Relaxed surfaces of CdZn4S5 (I-4)

Miller indices refer to the conventional cell with roughly a = 8.6 Å, c = 5.5 Å. A slab's termination, or an adsorbate's site, needn't be the most stable one. Unless it was free, the lattice is the bulk crystal's, which may come from another functional.

A (120) slab (6 Cd, 30 S and 24 Zn atoms), relaxed in r2SCAN+rVV10:
60
Lattice="5.4705 0 0 0 19.2879 0 0 0 24.2506" pbc="T T F"
S 1.555 0.061 7.024
S 1.271 11.402 7.118
S 1.234 15.582 7.149
S 1.356 3.87 7.245
S 1.394 7.679 7.237
Cd 2.435 13.498 7.649
Zn 2.438 17.396 7.714
Zn 2.46 1.981 7.76
Zn 2.441 5.767 7.793
Zn 2.435 9.597 7.784
Cd 0.104 0.008 9.076
Zn 0.063 7.742 9.117
Zn 0.09 11.522 9.1
Zn 0.089 15.442 9.147
Zn 0.073 3.869 9.161
S 4.246 5.804 9.175
S 4.106 2.041 9.319
S 4.168 9.636 9.263
S 4.294 13.483 9.302
S 4.095 17.262 9.263
S 1.542 11.592 10.974
S 1.314 7.828 11.13
Zn 2.828 13.542 11.143
S 1.439 15.433 11.097
S 1.333 3.744 11.16
Zn 2.797 9.632 11.177
Zn 2.815 17.332 11.226
S 1.525 19.275 11.217
Zn 2.807 1.932 11.273
Cd 2.801 5.792 11.263
Zn 0.08 0.027 13.024
Cd 0.066 11.568 12.988
Zn 0.072 15.427 12.978
S 4.26 17.372 13.033
Zn 0.093 3.817 13.108
Zn 0.062 7.727 13.074
S 4.049 9.531 13.121
S 4.068 13.615 13.091
S 4.175 1.926 13.153
S 4.277 5.767 13.276
S 1.559 3.876 14.949
S 1.37 15.318 14.931
S 1.359 0.098 14.988
S 1.433 7.723 14.988
Zn 2.824 1.918 15.104
Zn 2.798 9.617 15.133
S 1.511 11.555 15.075
Zn 2.808 13.49 15.089
Zn 2.825 5.837 15.151
Cd 2.839 17.351 15.175
Zn 5.17 7.763 16.467
Zn 5.176 11.592 16.458
Zn 5.196 15.378 16.49
Zn 5.173 19.251 16.537
Cd 5.17 3.861 16.602
S 4.129 9.68 17.013
S 4.091 13.489 17.006
S 3.969 1.777 17.101
S 4.006 5.957 17.132
S 4.29 17.298 17.226

A (312) slab (6 Cd, 30 S and 24 Zn atoms), relaxed in r2SCAN+rVV10 with the first 20 atoms held:
60
Lattice="6.6846 0 0 2.2077 15.763 0 0 0 24.2976" pbc="T T F"
S 2.157 8.597 11.053
Cd 0 0 11.175
S 6.659 2.517 11.185
Zn 4.422 3.163 11.155
Zn 2.202 6.273 11.187
Zn 6.693 9.486 11.159
S 6.669 11.822 11.175
Zn 4.468 12.605 11.201
S 4.582 14.927 11.151
S 4.387 5.485 11.313
S 3.276 2.296 12.984
Zn 1.127 3.185 13.091
S 1.104 5.521 13.107
Zn 5.587 6.304 13.133
S 5.701 8.626 13.083
Cd 3.327 9.462 13.107
S 3.301 11.979 13.116
Zn 7.748 12.625 13.086
Zn 5.529 15.735 13.118
S 7.714 14.947 13.245
S 4.411 5.451 7.035
S 2.296 8.659 7.219
S 6.91 11.793 7.169
S 4.457 15.195 7.183
S 6.69 2.431 7.284
Zn 2.534 6.475 7.719
Cd 4.734 12.809 7.669
Zn 0.242 0.246 7.754
Zn 4.681 3.338 7.754
Zn 7.028 9.636 7.77
Zn 3.32 0.009 9.149
S 7.697 14.896 9.116
Zn 1.095 3.128 9.197
Cd 5.513 6.265 9.151
Zn 3.286 9.441 9.16
Zn 7.757 12.547 9.185
S 3.309 2.347 9.275
S 1.211 5.453 9.256
S 5.53 8.787 9.255
S 3.261 11.767 9.382
S 6.593 11.751 14.911
S 6.761 2.317 14.973
S 4.399 5.641 15.027
S 4.4 14.962 15.033
Cd 4.378 3.122 15.144
Zn 2.154 6.3 15.096
Zn 6.639 9.43 15.099
Zn 4.429 12.606 15.091
Zn 8.872 15.753 15.147
S 2.148 8.636 15.176
Zn 3.553 0.235 16.544
Zn 1.357 3.339 16.542
Zn 5.863 6.545 16.508
Zn 3.66 9.639 16.542
Cd 8.054 12.829 16.607
S 1.12 5.526 17.018
S 5.639 8.712 17.057
S 3.553 11.818 17.079
S 7.793 15.211 17.118
S 3.24 2.348 17.251

A (100) slab (3 Cd, 15 S and 12 Zn atoms), relaxed in r2SCAN+rVV10:
30
Lattice="5.4705 0 0 0 8.6258 0 0 0 28.2563" pbc="T T F"
S 1.391 5.401 7.923
Zn 0.02 3.798 8.232
S 4.082 2.314 8.796
Zn 0.378 6.814 9.403
S 1.436 0.096 9.76
Cd 2.754 4.21 9.812
Zn 5.4 1.598 10.636
S 4.141 6.125 10.738
Zn 2.669 7.85 11.486
S 1.191 3.377 11.606
S 3.968 0.936 12.34
Zn 5.424 5.163 12.457
S 1.441 6.794 13.189
Zn 2.669 2.628 13.259
Cd 5.462 0 14.128
S 4.044 4.313 14.128
Zn 2.669 5.998 14.998
S 1.441 1.832 15.067
Zn 5.424 3.463 15.799
S 3.968 7.69 15.917
S 1.191 5.249 16.65
Zn 2.669 0.776 16.77
S 4.141 2.501 17.518
Zn 5.4 7.028 17.62
Cd 2.754 4.416 18.444
S 1.436 8.529 18.496
Zn 0.378 1.811 18.853
S 4.082 6.312 19.461
Zn 0.02 4.828 20.024
S 1.391 3.225 20.333

A (130) slab (8 Cd, 40 S and 32 Zn atoms), relaxed in r2SCAN+rVV10 with the first 30 atoms held:
80
Lattice="10.941 0 0 2.7352 13.6386 0 0 0 25.2909" pbc="T T F"
S 6.942 11.215 10.626
S 12.413 11.215 10.626
Zn 2.739 13.131 11.004
Zn 8.209 13.131 11.004
S 4.103 1.364 11.282
S 9.573 1.364 11.282
Zn 5.474 3.235 11.559
Zn 10.945 3.235 11.559
S 4.207 5.152 11.937
S 9.677 5.152 11.937
Zn 5.467 7.096 12.138
Zn 10.937 7.096 12.138
S 3.999 8.891 12.342
S 9.469 8.891 12.342
Cd 5.47 10.911 12.645
Cd 10.941 10.911 12.645
S 3.999 12.93 12.949
S 9.469 12.93 12.949
Zn 2.732 1.087 13.153
Zn 8.202 1.087 13.153
S 1.472 3.032 13.354
S 6.942 3.032 13.354
Zn 2.739 4.948 13.732
Zn 8.209 4.948 13.732
S 1.368 6.819 14.009
S 6.838 6.819 14.009
Zn 2.739 8.691 14.286
Zn 8.209 8.691 14.286
S 6.942 10.607 14.665
S 12.413 10.607 14.665
Cd 1.053 1.537 7.321
S 3.599 1.85 7.313
S 9.582 2.037 7.357
S 4.116 5.746 7.735
S 9.533 5.888 7.817
Zn 4.834 3.628 8.078
Zn 10.449 3.927 8.239
S 4.026 9.486 8.445
S 9.496 9.586 8.472
Zn 5.108 7.515 8.696
Zn 10.56 7.639 8.757
S 4.127 13.261 9.146
S 9.53 13.352 9.088
Zn 5.161 11.24 9.227
Zn 8.277 1.449 9.283
Zn 10.571 11.395 9.27
Zn 2.872 1.411 9.43
S 6.656 3.31 9.507
S 1.28 3.409 9.649
Cd 2.767 5.432 9.84
Cd 8.117 5.348 9.861
S 6.765 7.449 10.245
S 12.25 7.454 10.247
Zn 2.748 9.283 10.372
Zn 8.231 9.277 10.374
Zn 2.734 12.545 14.913
Zn 8.245 12.538 14.922
S 4.042 0.718 15.04
S 9.501 0.745 15.05
Cd 10.853 2.846 15.423
Cd 5.502 2.738 15.455
S 4.015 4.762 15.64
S 9.391 4.885 15.787
Zn 5.6 6.737 15.856
Zn 11.011 6.753 16.013
Zn 10.571 10.469 16.034
S 4.124 8.528 16.139
Zn 5.16 10.537 16.052
S 9.538 8.501 16.204
Zn 2.354 0.57 16.534
Zn 7.842 0.637 16.596
S 4.003 12.267 16.839
S 9.517 12.301 16.828
Zn 2.239 4.265 17.052
Zn 7.573 4.539 17.213
S 1.32 2.308 17.479
S 6.856 2.421 17.55
S 1.377 6.154 17.936
S 6.333 6.317 17.977
Cd 3.793 6.638 17.983

A (130) slab (8 Cd, 40 S and 32 Zn atoms), relaxed in r2SCAN+rVV10:
80
Lattice="5.4705 0 0 0 27.2772 0 0 0 25.2909" pbc="T T F"
S 1.301 15.545 7.303
S 3.849 2.069 7.375
S 4.267 5.815 7.715
S 1.504 19.395 7.717
Cd 5.418 0.358 7.877
Zn 2.349 17.281 8.085
Zn 5.121 3.819 8.163
S 4.127 9.571 8.376
S 1.319 23.111 8.5
Zn 5.203 7.656 8.67
Zn 2.449 21.102 8.732
S 4.098 13.366 8.939
Zn 0.053 15.197 9.108
Zn 5.179 11.46 9.151
S 1.659 26.858 9.346
Zn 2.831 1.629 9.449
Zn 2.563 24.658 9.391
S 4.04 17.028 9.627
S 1.327 3.402 9.656
Cd 2.814 5.487 9.741
Cd 0.061 19.005 9.738
S 1.39 7.475 10.215
Zn 2.82 9.373 10.25
S 4.075 21.066 10.297
S 1.551 11.263 10.511
Zn 0.107 22.788 10.478
S 4.337 24.826 10.728
Zn 2.821 13.312 10.801
S 1.359 15.039 11.189
Zn 0.081 26.746 11.192
S 4.194 1.374 11.317
Zn 2.778 16.876 11.566
Zn 0.09 3.252 11.656
S 4.266 5.167 11.851
S 1.46 18.791 11.882
Zn 0.062 7.13 12.099
S 4.105 8.94 12.234
Zn 2.783 20.646 12.242
S 1.3 22.491 12.437
Cd 0.099 11.055 12.51
Cd 2.834 24.405 12.781
S 4.035 12.969 12.854
Zn 0.048 14.814 13.049
S 1.37 26.52 13.057
Zn 2.798 1.054 13.192
S 1.53 3.016 13.439
S 4.196 16.669 13.409
Zn 2.825 4.931 13.635
Zn 0.043 18.584 13.725
S 1.459 6.809 13.974
Zn 2.816 8.714 14.099
S 4.094 20.421 14.102
Zn 0.086 22.148 14.49
S 1.601 10.634 14.563
Zn 2.842 12.672 14.813
S 4.287 24.197 14.78
S 1.339 14.394 14.994
Zn 0.085 26.088 15.041
S 4.125 0.708 15.076
Cd 0.079 2.697 15.55
S 4.062 4.781 15.635
Cd 2.796 16.455 15.552
S 1.305 18.432 15.664
Zn 0.096 6.554 15.842
S 4.395 8.602 15.945
Zn 5.298 10.802 15.9
Zn 2.444 24.001 16.14
Zn 2.788 20.264 16.183
S 1.363 22.095 16.352
Zn 2.468 0.527 16.621
Zn 5.185 14.359 16.559
S 4.054 12.35 16.791
S 1.392 25.89 16.915
Zn 2.386 4.364 17.128
Zn 5.085 18.18 17.205
Cd 2.683 7.825 17.414
S 1.531 2.368 17.576
S 4.239 16.065 17.574
S 1.114 6.114 17.916
S 4.037 19.915 17.988

A (110) slab (6 Cd, 30 S and 24 Zn atoms), relaxed in r2SCAN+rVV10 with the first 30 atoms held:
60
Lattice="6.6846 0 0 2.2077 9.9831 0 0 0 32.6781" pbc="T T F"
Zn 2.199 3.988 12.037
Zn 6.646 8.979 12.037
S 6.735 4.633 12.658
S 4.497 9.625 12.658
Cd 5.565 2.496 13.289
Cd 3.327 7.487 13.289
S 3.191 3.044 13.921
S 7.637 8.035 13.921
Zn 2.244 1.01 14.541
Zn 6.69 6.002 14.541
S 6.744 1.411 15.231
S 4.505 6.403 15.231
Zn 3.305 4.476 15.75
Zn 7.751 9.468 15.75
S 3.342 0 16.339
S 1.104 4.992 16.339
Zn 6.709 3.005 16.928
Zn 4.471 7.996 16.928
S 4.472 3.39 17.447
S 2.234 8.382 17.447
Zn 3.319 1.492 18.137
Zn 7.765 6.484 18.137
S 1.17 2.137 18.757
S 5.616 7.129 18.757
Cd 0 0 19.389
Cd 4.446 4.992 19.389
S 4.31 0.548 20.02
S 2.072 5.54 20.02
Zn 1.125 3.506 20.641
Zn 5.571 8.497 20.641
S 4.13 0.629 7.628
S 2.106 5.638 7.626
Cd 8.5 9.77 7.93
Zn 1.071 4.049 8.715
S 5.513 4.013 8.915
Zn 5.691 8.84 8.853
S 3.471 8.82 9.293
Zn 2.289 6.692 9.54
Zn 4.41 2.144 9.555
S 2.177 2.533 10.184
S 6.741 7.451 10.274
Zn 5.566 5.392 10.736
Zn 1.113 0.61 10.92
S 5.532 0.927 11.285
S 3.384 5.865 11.397
S 5.64 3.913 21.303
S 3.381 8.922 21.375
Zn 2.158 6.996 21.811
Zn 4.524 1.968 21.912
S 2.244 2.484 22.429
S 6.636 7.472 22.454
Zn 1.069 0.559 23.109
Zn 5.669 5.285 23.175
S 3.315 5.703 23.447
S 5.623 1.094 23.735
Zn 6.462 9.337 23.772
Zn 1.655 4.081 23.955
Cd 3.823 7.625 24.687
S 4.579 9.811 24.989
S 6.649 4.777 25.099

A (110) slab (6 Cd, 30 S and 24 Zn atoms), relaxed in r2SCAN+rVV10:
60
Lattice="5.4705 0 0 0 12.1987 0 0 0 32.6781" pbc="T T F"
S 1.104 4.073 7.563
S 3.868 10.159 7.694
Cd 5.455 11.846 8.026
Zn 2.53 3.061 8.778
S 4.051 6.628 8.915
Zn 5.087 8.567 8.855
S 1.689 0.739 9.21
Zn 0.111 4.947 9.369
Zn 2.785 10.893 9.672
S 1.378 9.114 10.228
S 4.182 3.107 10.295
Zn 2.803 7.215 10.73
Zn 0.047 1.295 10.88
S 1.444 5.443 11.304
S 4.28 11.553 11.339
Zn 2.762 3.689 12.058
Zn 0.046 9.702 12.076
S 3.995 8.032 12.608
S 1.31 1.955 12.69
Cd 0.023 6.105 13.247
Cd 2.773 -0.001 13.278
S 4.025 4.176 13.945
S 1.309 10.256 13.93
Zn 2.774 8.54 14.528
Zn 0.011 2.471 14.553
S 4.235 0.624 15.224
S 1.487 6.731 15.215
Zn 2.755 4.859 15.762
Zn 0.035 10.945 15.759
S 1.394 3.05 16.339
S 4.13 9.149 16.339
Zn 2.755 1.24 16.916
Zn 0.035 7.353 16.919
S 4.235 5.475 17.454
S 1.487 11.567 17.463
Zn 0.011 3.628 18.125
Zn 2.774 9.758 18.15
S 4.025 1.924 18.733
S 1.309 8.042 18.748
Cd 2.773 6.1 19.4
Cd 0.023 12.193 19.431
S 1.31 4.144 19.988
S 3.995 10.266 20.07
Zn 2.762 2.411 20.62
Zn 0.046 8.596 20.602
S 4.28 6.745 21.339
S 1.444 0.656 21.374
Zn 0.047 4.805 21.798
Zn 2.803 11.084 21.948
S 4.182 2.993 22.383
S 1.378 9.184 22.45
Zn 2.785 7.405 23.006
Zn 0.111 1.153 23.309
S 1.689 5.361 23.468
Zn 5.087 9.731 23.823
S 4.051 11.67 23.763
Zn 2.53 3.039 23.9
Cd 5.455 6.452 24.653
S 3.868 8.139 24.984
S 1.104 2.027 25.115

A (312) slab (9 Cd, 45 S and 36 Zn atoms), relaxed in r2SCAN+rVV10 with the first 30 atoms held:
90
Lattice="6.6846 0 0 2.2077 15.763 0 0 0 30.0919" pbc="T T F"
S 3.276 2.296 12.984
Zn 1.127 3.185 13.091
S 1.104 5.521 13.107
Zn 5.587 6.304 13.133
S 5.701 8.626 13.083
Cd 3.327 9.462 13.107
S 3.301 11.979 13.116
Zn 7.748 12.625 13.086
Zn 5.529 15.735 13.118
S 7.714 14.947 13.245
S 6.603 11.758 14.916
S 6.82 2.326 15.014
Cd 4.446 3.161 15.038
S 4.42 5.678 15.048
Zn 2.183 6.324 15.017
Zn 6.648 9.434 15.05
Zn 4.454 12.647 15.022
S 4.431 14.984 15.038
Zn 0.022 0.003 15.064
S 2.149 8.646 15.176
S 1.038 5.457 16.847
Zn 3.302 0.023 16.949
S 3.463 11.788 16.946
Zn 1.083 3.133 16.981
Zn 5.574 6.346 16.954
S 5.55 8.683 16.97
Zn 3.349 9.465 16.996
Cd 7.773 12.623 16.97
S 7.747 15.14 16.979
S 3.268 2.345 17.108
S 4.424 5.458 7.024
S 2.314 8.669 7.214
S 6.927 11.805 7.156
S 4.477 15.211 7.171
S 6.71 2.448 7.277
Zn 2.554 6.486 7.723
Cd 4.755 12.826 7.666
Zn 0.265 0.264 7.754
Zn 4.702 3.35 7.757
Zn 7.05 9.652 7.77
Zn 3.342 0.029 9.132
Cd 5.545 6.285 9.12
Zn 3.312 9.457 9.146
S 7.718 14.913 9.113
Zn 1.124 3.148 9.182
Zn 7.782 12.565 9.164
S 3.334 2.364 9.285
S 1.236 5.47 9.268
S 5.553 8.803 9.258
S 3.282 11.781 9.378
S 2.181 8.615 11.04
S 6.69 11.835 11.15
S 4.595 14.936 11.126
Cd 0.003 0.001 11.196
S 6.674 2.524 11.162
Zn 4.436 3.176 11.188
Zn 2.215 6.289 11.219
Zn 6.706 9.49 11.18
Zn 4.477 12.608 11.216
S 4.409 5.506 11.281
S 4.38 14.934 18.809
Zn 0.017 0.061 18.855
S 6.697 2.4 18.934
Zn 4.485 3.163 18.901
S 4.611 5.495 18.898
Cd 2.231 6.329 18.866
S 2.198 8.851 18.929
Zn 6.638 9.495 18.86
Zn 4.411 12.601 18.9
S 6.605 11.821 19.058
S 5.494 8.627 20.703
S 3.31 2.518 20.82
S 3.295 11.835 20.829
S 7.871 14.959 20.759
Zn 1.072 3.185 20.917
Zn 5.552 6.309 20.909
Zn 3.332 9.482 20.901
Cd 3.286 0.003 20.964
S 1.062 5.519 20.961
Zn 7.771 12.634 20.954
Zn 0.257 0.215 22.332
Zn 4.772 3.424 22.302
Zn 2.568 6.517 22.337
Zn 4.658 12.871 22.339
Cd 6.951 9.702 22.407
S 6.707 2.4 22.824
S 4.546 5.588 22.86
S 2.452 8.694 22.884
S 6.689 12.085 22.92
S 4.339 14.981 23.055

A (120) slab (9 Cd, 45 S and 36 Zn atoms), relaxed in r2SCAN+rVV10 with the first 30 atoms held:
90
Lattice="5.4705 0 0 0 19.2879 0 0 0 30.0369" pbc="T T F"
S 4.207 17.374 12.976
Zn 0.004 0.037 13.08
S 4.103 1.929 13.09
Zn 0.004 3.82 13.099
Zn 5.467 7.725 13.127
S 3.999 9.531 13.075
Cd 0 11.573 13.09
S 3.999 13.615 13.105
Zn 5.467 15.421 13.053
S 4.207 5.771 13.203
S 1.472 3.873 14.905
S 1.264 0.113 15.034
Zn 2.732 1.919 14.981
Zn 2.739 5.823 15.009
S 1.368 7.715 15.018
Zn 2.739 9.607 15.028
S 1.264 15.317 15.003
Cd 2.735 17.359 15.018
S 1.472 11.558 15.132
Zn 2.732 13.511 15.056
S 4.207 9.659 16.834
S 3.999 1.815 16.932
Cd 0 3.858 16.947
Zn 5.467 7.705 16.91
Zn 0.004 11.61 16.938
S 4.103 13.502 16.947
Zn 5.467 0.01 16.984
S 3.999 5.9 16.962
Zn 0.004 15.393 16.957
S 4.207 17.344 17.061
S 1.455 0.053 7.025
S 1.182 11.412 7.148
S 1.274 3.871 7.215
S 1.306 7.686 7.238
S 1.143 15.572 7.176
Zn 2.372 1.979 7.728
Cd 2.36 13.499 7.672
Zn 2.348 17.393 7.707
Zn 2.357 5.769 7.762
Zn 2.352 9.6 7.78
Cd 0.024 0.004 9.096
Zn 5.463 3.868 9.135
S 4.169 5.805 9.136
Zn 5.454 7.746 9.127
Zn 0.013 11.525 9.139
Zn 0.01 15.437 9.184
S 4.011 17.258 9.249
S 4.022 2.04 9.281
S 4.085 9.639 9.256
S 4.211 13.482 9.332
S 1.446 11.593 11.025
S 1.246 3.744 11.135
S 1.228 7.833 11.144
S 1.354 15.428 11.14
Zn 2.717 1.931 11.223
Cd 2.707 5.795 11.203
Zn 2.707 9.636 11.155
Zn 2.739 13.535 11.162
Zn 2.725 17.33 11.197
S 1.438 19.274 11.239
Cd 2.707 9.635 18.834
Zn 2.717 13.499 18.814
S 1.438 15.445 18.797
Zn 2.725 17.388 18.84
S 1.354 0.002 18.896
Zn 2.739 1.895 18.875
Zn 2.707 5.794 18.882
S 1.228 7.598 18.892
S 1.246 11.686 18.902
S 1.446 3.837 19.012
S 4.211 1.948 20.705
S 4.085 5.791 20.781
S 4.022 13.39 20.756
S 4.011 17.46 20.788
Zn 0.013 3.906 20.898
Zn 5.454 7.684 20.91
S 4.169 9.625 20.901
Zn 5.463 11.562 20.902
Cd 0.024 15.426 20.941
Zn 0.01 19.281 20.853
Zn 2.352 5.83 22.257
Zn 2.357 9.662 22.275
Zn 2.372 13.451 22.309
Zn 2.348 17.325 22.33
Cd 2.36 1.931 22.364
S 1.306 7.744 22.799
S 1.274 11.559 22.822
S 1.182 4.019 22.889
S 1.143 19.146 22.861
S 1.455 15.377 23.012
